Relaxed structures: amorphous Ge38Ga26As5Se31

A learned potential made each cell by melting and quenching, and DFT then relaxed it at 0 K.

A cell of the glass, with its volume free (As5Ga25Ge37Se30), relaxed in r2SCAN+rVV10:
97
Lattice="13.2851 0 0 0 13.2851 0 0 0 13.2851" pbc="T T T"
Se 7.691 7.473 0.092
Ga 3.882 12.212 0.143
As 10.453 13.236 0.108
Ga 8.09 12.607 0.492
Ge 3.714 2.764 0.617
Se 2.38 8.065 0.638
Se 1.464 12.669 0.735
Ge 4.36 5.102 0.756
Se 13.047 2.998 1.048
Se 9.61 3.693 1.25
Ge 4.936 10.422 1.493
Ga 11.044 1.789 1.61
Ga 7.43 2.88 2.043
Ga 9.069 7.618 2.12
Se 6.318 4.998 2.248
Ge 2.477 6.014 2.196
Se 10.36 9.786 2.209
Se 6.855 11.805 2.463
Se 12.422 6.363 2.597
Ga 3.157 9.2 2.761
Ga 10.067 5.531 2.869
Ga 3.37 2.606 3.045
Ge 0.917 3.007 3.211
Ga 1.397 12.496 3.219
Se 3.859 0.161 3.42
Ga 12.299 8.744 3.498
Se 11.156 0.356 3.583
Ge 1.13 10.099 3.749
Ga 8.461 10.383 3.672
Se 3.961 7.192 3.852
Se 7.459 8.238 4.026
Ge 0.157 0.984 4.335
As 7.418 1.695 4.254
Ge 0.358 5.13 4.312
Ge 5.934 5.286 5.036
Ge 3.836 3.92 5.073
Ge 9.55 4.824 5.153
Ga 9.36 0.512 5.269
Ge 5.387 0.6 5.298
Ga 2.449 5.948 5.51
Ga 9.02 7.151 5.63
Se 11.171 8.447 5.716
Ge 7.536 3.57 5.835
Se 8.788 11.468 5.806
As 11.837 4.61 5.99
Se 5.163 10.146 6.098
Ge 1.163 10.037 6.216
Ge 12.371 11.476 6.529
Ga 6.486 12.141 6.636
Ge 0.24 0.429 6.741
Ge 4.062 2.12 6.712
Ge 1.413 7.646 6.962
Ge 12.399 6.789 7.056
Ge 3.131 11.145 7.176
Ga 12.899 2.748 7.293
Ge 2.571 0.273 7.437
Se 10.27 1.218 7.367
Se 5.032 6.25 7.424
Ga 5.934 8.389 7.741
Se 8.362 8.105 7.796
Ge 7.271 2.645 8.111
Se 1.148 4.285 8.237
Ge 6.832 0.212 8.721
Ge 4.946 2.996 8.814
Ge 12.225 10.97 8.963
Se 9.769 10.798 9.078
Ga 9.167 13.21 9.147
Ge 11.615 6.874 9.345
Ge 1.896 8.094 9.349
Ge 3.373 10.056 9.395
Ge 9.192 6.491 9.493
Ga 4.862 5.2 9.665
Ga 8.398 4.078 9.78
Ga 2.78 0.317 9.899
Se 5.592 9.383 9.869
Ge 12.926 8.831 10.126
Ge 5.033 1.061 10.248
Ga 12.903 4.898 10.156
Se 10.762 3.284 10.725
As 2.924 6.292 10.734
Se 12.591 12.701 10.73
Se 1.247 2.094 10.923
Ge 10.523 0.822 10.998
Se 2.57 11.421 11.207
Se 6.626 4.892 11.311
Ge 9.446 10.357 11.441
Ge 9.224 7.911 11.56
Ge 1.367 4.6 11.919
Se 7.26 11.278 11.926
Ga 11.557 11.208 12.475
Ge 4.3 7.199 12.596
As 12.84 9.092 12.597
Ge 4.943 1.063 12.707
Se 11.201 7.311 12.83
Ga 5.938 9.123 12.958
Se 7.251 1.543 13.268
Ga 1.61 1.731 13.28

A cell of the glass, with its volume free (As5Ga27Ge39Se32), relaxed in r2SCAN+rVV10:
103
Lattice="13.6427 0 0 0 13.6427 0 0 0 13.6427" pbc="T T T"
Ge 6.719 2.938 0.066
Se 10.926 7.762 0.621
Se 5.403 12.967 0.687
Ge 5.814 5.24 0.753
Ga 2.632 2.026 0.91
Se 1.716 11.574 1.048
Ge 1.387 7.356 1.096
Ge 7.889 6.42 1.162
Se 11.039 11.381 1.312
Ge 4.724 9.104 1.689
Ga 7.201 8.666 1.818
Ga 4.037 11.375 1.855
Ge 0.348 5.312 2.045
Ga 9.532 13.128 1.961
Ga 4.26 0.843 2.287
Ge 2.428 4.067 2.252
Ge 4.212 5.676 2.587
Se 10.144 1.691 2.81
Ga 10.4 7.698 2.961
As 3.017 7.851 2.993
Se 0.395 0.718 3.088
Se 9.127 5.53 3.13
Se 5.778 2.403 3.406
Ga 1.372 12.14 3.363
Se 7.749 12.509 3.408
Se 8.827 9.46 3.554
Ga 7.739 1.17 3.882
Se 3.702 12.683 3.95
Ge 12.491 5.246 4.13
Ga 11.847 0.775 4.232
Se 12.287 7.768 4.477
As 2.592 3.625 4.653
Se 0.739 10.413 4.812
Ge 4.487 5.265 5.039
Ga 1.308 1.579 5.249
Se 11.201 12.282 5.161
Ge 1.016 5.348 5.488
Ge 8.253 5.978 5.468
Ge 2.792 7.129 5.471
Se 12.607 2.506 5.746
Ga 8.043 8.454 5.662
Se 5.895 9.623 6.018
Se 8.533 1.735 6.089
Ge 6.292 12.268 6.281
As 10.315 4.915 6.408
Ga 13.377 11.905 6.365
Ge 6.359 4.831 6.543
Ga 11.24 7.133 6.621
Ga 9.786 13.397 6.836
Ge 1.152 0.067 7.132
Se 9.67 8.805 7.489
Ga 6.901 2.713 7.688
Se 1.821 4.59 7.736
As 2.727 8.466 7.684
Se 8.255 11.837 7.774
Ge 13.149 1.655 7.989
Ga 5.141 8.52 8.087
Se 4.757 1.74 8.349
Se 12.91 10.53 8.437
Ge 4.981 12.905 8.42
Ge 6.256 6.422 8.47
Ge 11.167 0.508 8.631
Se 12.795 7.26 8.6
Ge 9.864 5.01 8.841
Ge 2.6 12.635 8.785
Ga 1.551 6.704 8.878
Ga 8.586 7.039 8.977
Ga 1.732 10.378 8.953
Ga 0.113 3.558 9.282
Ge 8.417 3.186 9.542
Ge 12.11 5.294 9.873
Ge 12.038 12.299 9.924
Se 5.997 9.916 10.068
Ga 8.315 12.866 10.107
Ge 9.656 1.288 10.297
Ga 3.886 3.267 10.448
Ge 5.45 5.233 10.475
Ge 5.957 12.397 10.646
Ge 1.617 2.373 10.776
Se 10.023 11.084 10.763
Ge 2.059 13.587 10.964
Se 1.824 6.152 11.195
Se 9.109 7.783 11.265
Ge 7.36 4.082 11.535
Se 2.51 9.927 11.566
Ge 13.571 12.671 11.792
Ge 6.891 8.538 11.902
Ge 13.153 6.244 11.972
Ga 4.229 13.372 12.23
Ge 5.183 6.711 12.434
Ga 10.662 1.523 12.496
Se 4.532 2.238 12.667
Ga 8.926 5.591 12.668
Ga 0.429 10.504 12.787
Ge 0.719 2.347 13.044
Ga 9.601 11.549 13.097
Ge 3.364 8.16 13.273
Se 8.701 0.174 13.403
As 12.715 0.59 13.438
Se 10.665 3.837 13.533
Ge 13.12 8.328 13.455
Se 7.388 10.289 13.505
Ge 13.067 4.384 13.592

A cell of the glass, with its volume free (As5Ga25Ge37Se30), relaxed in r2SCAN+rVV10:
97
Lattice="13.2662 0 0 0 13.2662 0 0 0 13.2662" pbc="T T T"
Ge 3.032 11.013 0.029
Se 7.311 6.296 0.088
Ga 8.934 2.385 0.155
Ga 4.723 9.052 0.182
Ga 1.534 2.144 0.34
Se 3.453 6.943 0.315
Ga 5.204 1.285 0.485
Se 0.997 4.453 0.739
Ga 9.508 10.527 0.813
Ga 11.08 1.447 1.001
Se 5.051 3.679 1.074
Ge 7.435 4.191 1.19
Ge 1.546 8.419 1.182
Se 7.174 11.152 1.534
Ge 3.773 12.856 1.546
Ge 10.911 12.352 1.619
Ge 11.372 6.705 1.817
Se 13.074 11.384 2.067
Ga 7.914 7.6 2.288
Ge 5.918 9.033 2.317
Se 1.996 1.034 2.367
As 10.113 8.705 2.357
Ge 1.992 5.345 2.909
Ge 0.28 7.084 2.863
Ge 11.776 2.653 3.081
Ga 4.156 7.225 3.214
Se 7.7 1.392 3.304
Ga 10.661 4.935 3.441
Se 8.012 5.31 3.418
As 2.515 9.279 3.373
Ge 3.638 11.492 3.622
Ga 7.761 12.252 3.637
Ge 10.198 11.994 3.986
As 0.938 3.636 4.362
Ga 11.286 9.769 4.39
Se 5.192 3.672 4.468
Ge 0.365 8.777 4.633
As 11.119 0.999 4.877
As 5.739 11.3 4.954
Ga 2.105 12.51 5.213
Ga 6.875 2.102 5.461
Ga 3.077 3.18 5.508
Ga 6.354 5.51 5.616
Se 5.012 7.542 5.643
Se 9.475 8.614 5.668
Ge 13.159 0.058 5.937
Ge 11.044 5.047 5.889
Ge 5.564 0.176 6.197
Ge 0.16 5.067 6.211
Se 3.269 0.975 6.519
Ge 10.361 2.728 6.621
Ge 1.069 7.369 6.597
Se 2.591 10.656 6.965
Ga 9.859 6.651 7.261
Ge 5.159 10.251 7.299
Se 12.452 11.454 7.264
Ga 3.375 6.941 7.36
Se 8.957 12.249 7.448
Ge 8.076 2.845 7.492
Ge 7.793 5.323 7.542
Se 3.351 4.387 7.621
Ga 9.646 9.812 7.762
Ge 0.463 1.591 7.899
Ge 1.031 4.045 8.289
Se 7.523 8.899 8.548
Se 5.443 12.719 8.518
Ga 11.005 12.763 8.642
Se 11.45 1.945 8.722
Ge 0.035 7.506 8.869
Ge 10.927 8.098 8.972
Ga 1.971 11.154 9.225
Ge 7.692 12.768 9.535
Ge 6.492 5.759 9.582
Ge 4.453 7.278 9.642
Se 1.267 0.16 9.729
Ga 7.743 2.137 9.972
Se 5.641 3.44 9.985
Ge 0.741 5.512 10.334
Se 1.3 9.043 10.267
Ge 7.244 10.348 10.381
Se 3.826 11.441 10.939
Se 10.761 12.025 10.855
Ge 5.095 9.318 11.033
Se 9.398 3.532 11.183
Ga 8.343 5.78 11.184
Ge 10.048 7.527 11.175
Ge 3.047 6.01 11.273
Ga 12.869 12.886 11.54
Ga 4.245 3.926 11.941
Se 3.322 1.663 12.022
Ge 12.446 4.766 12.144
Se 8.611 9.282 12.131
Se 12.666 1.835 12.4
Ga 0.004 9.089 12.492
Se 7.23 0.838 12.56
Ge 11.888 7.107 12.709
Ge 0.598 11.33 13.071

A cell of the glass, with its volume free (As5Ga27Ge39Se32), relaxed in r2SCAN+rVV10:
103
Lattice="13.602 0 0 0 13.602 0 0 0 13.602" pbc="T T T"
Se 5.561 8.751 0.096
Se 1.901 9.32 0.079
Ge 5.574 4.699 0.176
Ga 9.961 1.854 0.418
Ga 3.355 5.615 0.452
Se 12.868 6.694 0.558
Se 8.364 11.986 0.702
Se 4.271 12.458 0.763
Ge 5.831 2.347 0.952
Ga 7.608 9.663 1.139
Ge 3.141 1.589 1.198
Se 1.84 3.789 1.293
Ga 11.035 8.043 1.399
Ga 3.908 10.079 1.383
Se 11.795 10.355 1.442
Ga 0.8 0.517 1.736
Se 12.099 1.888 1.695
Se 6.775 5.77 2.016
As 8.163 1.988 2.093
Ge 2.897 6.814 2.527
Ge 0.451 6.544 2.941
Ga 8.27 13.28 2.868
Ge 9.182 4.107 3.174
Ga 4.445 12.702 3.28
Se 10.288 7.228 3.468
Ge 3.222 9.097 3.605
Ge 7.236 9.579 3.568
Ge 0.646 12.345 3.58
Se 3.89 1.48 3.686
Ge 5.084 6.104 3.719
Ge 12.839 10.351 3.735
Se 10.549 12.986 3.75
Ge 11.408 2.956 3.753
Ge 1.405 1.886 4.043
Ge 13.122 4.693 4.249
Se 6.648 11.998 4.169
Ge 0.658 8.491 4.427
Ge 2.761 11.408 4.489
Ge 5.376 8.391 4.603
Ge 9.348 9.07 4.731
Ga 10.887 10.932 5.064
Se 1.751 4.045 5.179
Ge 11.5 1.052 5.36
Ga 8.271 4.048 5.513
Se 5.649 4.489 5.501
As 0.223 0.196 5.561
As 12.145 5.435 6.347
Se 7.847 1.714 6.509
Ge 13.339 7.551 6.57
Ge 9.39 7.965 6.934
Ge 13.539 3.448 7.01
Ge 5.637 8.292 7
Ge 2.556 11.227 6.991
Ge 8.072 11.716 7.038
Se 2.124 7.068 7.341
Ga 10.05 0.977 7.395
Ge 8.687 5.647 7.361
Ge 11.698 11.136 7.392
Ga 0.306 12.111 7.402
Ga 6.232 5.956 7.493
Ga 3.472 9.083 7.707
Ge 7.655 9.409 7.822
Ge 11.582 8.742 7.851
Se 4.069 1.472 7.974
Ga 3.977 12.628 8.335
Ge 9.945 12.369 8.544
Se 11.085 2.964 8.565
Ga 6.756 1.371 8.706
As 6.407 12.56 8.672
Se 1.126 4.195 9.09
Ga 2.241 2.147 9.343
Se 0.308 0.432 9.355
Ga 9.892 5.016 9.366
Se 5.042 4.779 9.493
Ga 2.894 6.054 9.583
As 3.734 8.356 10.093
Ga 11.563 8.459 10.247
Ge 7.574 9.334 10.257
Ga 11.836 1.612 10.395
Se 11.899 6.061 10.467
Ge 7.981 2.018 10.806
Ge 7.031 11.628 10.848
Se 13.386 10.065 10.917
Se 3.26 11.962 10.851
Ge 9.461 12.086 10.974
Ge 8.434 4.409 11.2
Ge 5.861 8.043 11.347
Ga 2.221 9.751 11.312
Ge 9.746 9.577 11.426
Ga 1.473 13.422 11.448
Ge 6.267 5.57 11.518
Se 2.852 1.852 11.713
Ge 9.976 0.756 11.762
Se 1.991 5.881 11.963
Se 6.173 1.3 12.317
Se 12.778 2.964 12.26
Ga 1.425 3.634 12.514
Ga 11.677 5.092 12.691
Ga 6.341 12.539 12.997
Se 13.469 13.006 13.158
Ga 13.492 10.594 13.317
Se 9.478 4.433 13.442
Se 9.156 8.226 13.435

A cell of the glass, with its volume free (As5Ga25Ge37Se30), relaxed in r2SCAN+rVV10:
97
Lattice="13.3377 0 0 0 13.3377 0 0 0 13.3377" pbc="T T T"
Ge 12.461 0.681 0.19
Ga 9.823 5.433 0.159
Se 7.303 12.115 0.328
Ge 0.723 10.241 0.362
Se 10.079 1.206 0.588
Se 6.342 2.552 0.594
Ge 10.284 9.241 0.552
Ga 2.904 11.241 0.614
Ge 0.512 2.747 0.704
Ge 11.636 7.16 0.716
Ge 4.101 3.596 0.845
Ge 7.937 8.477 0.78
Ga 5.328 0.253 0.892
Ge 12.815 12.004 1.475
Ge 1.202 6.29 1.578
Se 2.634 1.728 1.716
Ge 4.493 7.891 2.018
Ga 9.164 12.739 2.072
Ge 12.953 4.473 2.195
Ge 3.533 5.64 2.191
Ge 0.583 8.622 2.216
Ge 10.767 10.926 2.247
Se 9.114 4.346 2.418
Ga 7.307 2.775 2.805
Ge 6.656 8.375 2.944
Se 2.976 11.435 3.181
Ga 5.642 12.746 3.171
Ga 2.727 8.938 3.382
Ga 0.683 12.417 3.608
Ga 12.218 9.574 3.73
Se 7.931 0.613 3.762
Ga 11.077 3.892 3.757
Ge 1.092 3.671 4.137
Se 11.107 7.457 4.218
Ge 6.208 10.512 4.207
Se 11.42 1.493 4.26
Ge 5.513 3.178 4.544
As 3.471 4.648 4.482
As 7.746 6.796 4.466
Se 8.651 10.699 4.508
Se 4.421 0.964 4.698
Ge 0.567 1.292 4.783
Ge 9.207 8.499 5.385
Se 12.962 11.076 5.489
Ge 11.177 5.446 5.765
Se 2.76 8.367 5.816
Se 0.275 4.952 6.092
Ge 9.704 1.054 6.17
Ga 4.739 9.893 6.207
Ga 4.113 6.385 6.261
Ga 10.691 11.962 6.387
Se 6.831 3.828 6.539
Ge 6.574 6.391 6.561
Ga 4.941 0.198 6.95
Se 0.558 0.961 7.168
Se 3.239 11.778 7.232
Se 7.117 12.699 7.276
Ge 9.879 9.789 7.375
Ga 13.041 3.105 7.717
Se 3.811 2.129 7.879
Se 10.657 2.747 8.012
Ge 10.636 6.327 8.124
Se 11.71 8.508 8.212
Ge 5.554 8.999 8.377
Ga 5.436 3.703 8.613
Se 3.722 5.51 8.594
Ge 8.216 6.591 8.551
Ge 7.975 8.997 8.707
Ga 2.737 0.33 9.235
Se 0.541 4.543 9.442
Ga 4.175 10.769 9.365
Ga 7.171 12.349 9.651
Ge 4.93 7.154 9.963
Se 2.051 9.367 10.037
Ge 11.867 11.294 10.019
Ga 11.791 5.53 10.148
Ga 10.853 1.847 10.275
Se 6.815 3.555 10.483
Se 8.586 0.867 10.558
Ga 6.991 5.939 10.595
Se 4.854 12.771 10.572
Ge 7.926 10.251 10.723
As 12.583 0.247 11.103
Ga 1.607 1.304 11.176
Ge 13.328 9.761 11.393
Ge 3.178 7.839 11.6
Se 10.926 3.887 11.747
As 12.567 7.359 11.724
As 10.126 10.63 11.766
Ge 1.338 3.771 11.857
Se 3.777 3.889 11.883
Ge 1.342 6.316 12.438
Ga 9.273 12.834 12.352
Ga 6.537 9.774 12.642
Ge 3.193 0.185 13.01
Se 7.508 6.243 13.055
Ge 4.255 9.271 13.305

A cell of the glass, with its volume free (As5Ga27Ge39Se32), relaxed in r2SCAN+rVV10:
103
Lattice="13.6334 0 0 0 13.6334 0 0 0 13.6334" pbc="T T T"
Ga 7.715 11.208 0.018
Ga 7.652 1.977 0.07
Ga 11.798 9.263 0.061
Ge 5.41 11.458 0.545
Ge 0.529 8.585 0.593
Ge 3.245 5.444 0.897
Ge 3.937 1.541 0.961
Ge 7.223 7.075 1.004
Ga 9.596 12.102 1.177
Ge 9.115 5.397 1.286
Se 9.536 0.955 1.374
Ga 11.76 2.035 1.513
Se 5.882 2.817 1.515
Se 0.016 0.474 1.629
Se 4.197 8.212 1.914
Ge 11.526 5.601 2.183
Ga 10.798 8.866 2.258
Ga 2.147 1.266 2.744
Ge 1.047 8.96 2.96
Ge 5.271 11.517 2.956
Se 8.037 4.451 3.32
Ga 2.8 5.063 3.335
Se 11.739 3.47 3.448
Ge 7.062 7.855 3.376
Se 9.703 10.883 3.388
Ge 13.308 12.431 3.431
Ge 3.343 9.909 3.482
Se 5.494 0.146 3.619
Ge 7.336 10.289 3.645
Ge 12.572 10.013 3.655
Se 2.11 12.65 3.904
Se 1.146 6.76 4.133
Ge 11.328 7.171 4.059
Se 1.546 3.043 4.237
Ge 8.941 6.582 4.3
Ga 9.55 2.929 4.625
Se 9.38 0.564 4.71
Se 4.563 4.965 5.004
Ga 5.522 7.229 5.221
As 3.901 9.061 5.771
Se 12.748 13.23 5.757
Ga 5.243 13.331 5.943
Ga 12.331 10.615 6.007
Se 7.404 10.125 6.095
Ge 1.482 12.653 6.305
Ge 8.911 6.04 6.649
Ge 5.186 10.972 6.613
Ga 1.338 6.637 6.666
Ga 2.016 2.765 6.793
Se 9.375 3.725 6.879
Ge 3.133 4.916 7.042
Se 12.637 5.875 7.002
As 3.169 0.607 7.055
Ge 9.343 0.399 7.191
Se 6.843 1.03 7.259
Ge 0.792 10.517 7.323
Se 6.619 6.922 7.396
Ga 10.707 9.87 7.575
Ge 8.885 11.476 7.557
Se 13.403 2.165 7.725
Ge 2.309 8.657 7.666
Ge 10.654 7.385 7.824
Ga 4.975 5.485 8.624
Ga 12.81 4.301 8.879
Ge 5.085 11.178 9.017
Ge 4.028 13.477 9.244
Ga 5.885 1.376 9.522
As 0.025 11.502 9.47
Ga 13.196 0.376 9.566
Se 6.43 3.743 9.59
Ga 7.476 11.077 9.557
Ga 3.525 9.469 9.768
Ge 11.358 10.551 9.882
Se 1.28 4.232 10.165
Se 10.911 4.336 10.221
Ga 10.542 6.692 10.185
Se 0.11 8.063 10.161
Ge 3.769 6.893 10.308
Se 11.058 0.904 10.37
Se 8.025 6.628 10.432
Ge 7.308 8.874 11.039
Ge 1.839 10.729 11.041
Ga 1.53 6.48 11.23
Ge 11.633 8.543 11.337
Ga 10.569 12.398 11.319
Ge 2.851 12.99 11.289
Ge 8.139 12.279 11.533
Se 0.778 0.534 11.756
As 6.73 0.636 11.83
Ga 6.81 4.886 11.761
Ge 5.03 8.29 11.827
Ga 0.864 2.916 12.175
Se 8.827 3.907 12.872
Ge 4.647 13.434 12.97
Se 12.278 3.244 13.09
Se 3.059 3.314 13.115
Ga 5.33 6.052 13.287
Se 8.391 8.853 13.288
Ge 12.376 5.739 13.483
As 1.669 10.613 13.5
Ge 1.168 6.332 13.598
Ge 3.932 9.646 13.583
Se 11.668 11.781 13.561
